Relaxed structures from a DFT study of the aqueous cleavage of the Si-H bond of Si(GeH3)(SiH3)(OH)-H (a cluster model of SiGe) by F⁻; 3 further explicit waters

They can include metastable forms and fragments. Learned potentials proposed many of the starting structures.

The reactants' complex (1 F, 1 Ge, 14 H, 4 O and 2 Si atoms, charge -1, singlet), relaxed in B3LYP-D4 in a continuum of water:
22
pbc="F F F"
O -2.222 -0.587 0.541
Si -0.991 -1.408 1.276
Si 0.769 -1.945 -0.194
Ge -0.078 -0.218 3.153
H -1.582 -2.671 1.799
F -1.602 1.272 -1.026
O 0.517 2.368 0.011
O 1.909 1.68 -2.343
O -0.452 0.372 -3.176
H -1.983 0.173 -0.088
H 0.263 -2.455 -1.499
H 1.627 -0.762 -0.461
H 1.621 -3.001 0.422
H 0.858 -1.133 3.975
H -1.181 0.301 4.103
H 0.76 1.005 2.714
H -0.319 1.955 -0.343
H 0.73 1.858 0.808
H 1.55 1.95 -1.469
H 1.164 1.17 -2.732
H -0.424 -0.595 -3.115
H -0.935 0.673 -2.355

The products' complex (1 F, 1 Ge, 14 H, 4 O and 2 Si atoms, charge -1, singlet), relaxed in B3LYP-D4 in a continuum of water:
22
pbc="F F F"
O -1.096 -0.19 -0.741
Si 0.09 0.451 -1.582
Si 0.644 2.649 -0.91
Ge 2.035 -0.971 -1.666
H 1.226 0.046 1.803
F -0.341 0.618 -3.176
O -2.103 -1.534 2.642
O -0.778 -2.562 0.376
O -2.259 0.955 1.326
H 0.704 -0.145 2.322
H 1.699 3.244 -1.778
H -0.542 3.551 -0.951
H 1.16 2.646 0.487
H 2.588 -1.247 -0.249
H 3.194 -0.355 -2.486
H 1.715 -2.347 -2.299
H -2.204 -0.623 2.286
H -1.618 -1.995 1.921
H 0.174 -2.665 0.524
H -0.871 -1.67 -0.082
H -1.795 0.57 0.52
H -1.623 1.574 1.713

An intermediate (1 F, 1 Ge, 14 H, 4 O and 2 Si atoms, charge -1, singlet), relaxed in B3LYP-D4 in a continuum of water:
22
pbc="F F F"
O -1.427 -0.636 -0.756
Si -0.076 0.105 -1.494
Si 1.721 0.94 -0.228
Ge 1.015 -2.183 -1.61
H -0.012 0.227 -2.979
F -0.962 1.681 -1.432
O -0.875 -1.777 1.681
O -1.623 2.628 1.012
O -0.703 0.759 2.916
H -2.156 -0.018 -0.584
H 1.93 0.11 0.991
H 2.965 0.805 -1.043
H 1.647 2.362 0.22
H 2.378 -2.226 -2.383
H 1.374 -2.915 -0.27
H 0.178 -3.275 -2.362
H -0.011 -2.203 1.568
H -1.094 -1.436 0.78
H -1.141 3.457 1.15
H -1.379 2.344 0.103
H -1.014 1.38 2.222
H -0.735 -0.129 2.497

An intermediate (1 F, 1 Ge, 14 H, 4 O and 2 Si atoms, charge -1, singlet), relaxed in B3LYP-D4 in a continuum of water:
22
pbc="F F F"
O -0.453 1.936 -0.9
Si 0.015 0.694 -1.846
Si 1.878 -0.489 -1.006
Ge -1.811 -0.681 -2.588
H -1.308 1.546 1.231
F 0.562 1.441 -3.212
O -0.976 -0.938 0.616
O 0.655 1.374 2.766
O 0.92 -1.359 2.699
H -0.84 1.762 0.076
H 1.604 -1.947 -0.924
H 3.056 -0.302 -1.901
H 2.254 0.007 0.342
H -3.072 -0.446 -1.73
H -2.186 -0.375 -4.058
H -1.455 -2.181 -2.508
H -0.328 -1.229 1.292
H -1.191 -0.012 0.899
H -0.124 1.485 2.136
H 1.399 1.797 2.309
H 0.52 -1.709 3.509
H 0.879 -0.374 2.799

A reactant or product on its own (1 F, 1 Ge, 7 H, 1 O and 2 Si atoms, singlet), relaxed in B3LYP-D4 in a continuum of water:
12
pbc="F F F"
O 1.557 -1.272 0.504
Si 0.303 -0.2 0.583
F -0.022 0.056 2.172
Si 1.102 1.831 -0.29
Ge -1.701 -1.097 -0.379
H 1.388 -2.219 0.634
H 1.393 1.662 -1.737
H 2.341 2.247 0.417
H 0.064 2.88 -0.122
H -1.52 -1.262 -1.9
H -2.89 -0.152 -0.12
H -2.014 -2.476 0.238
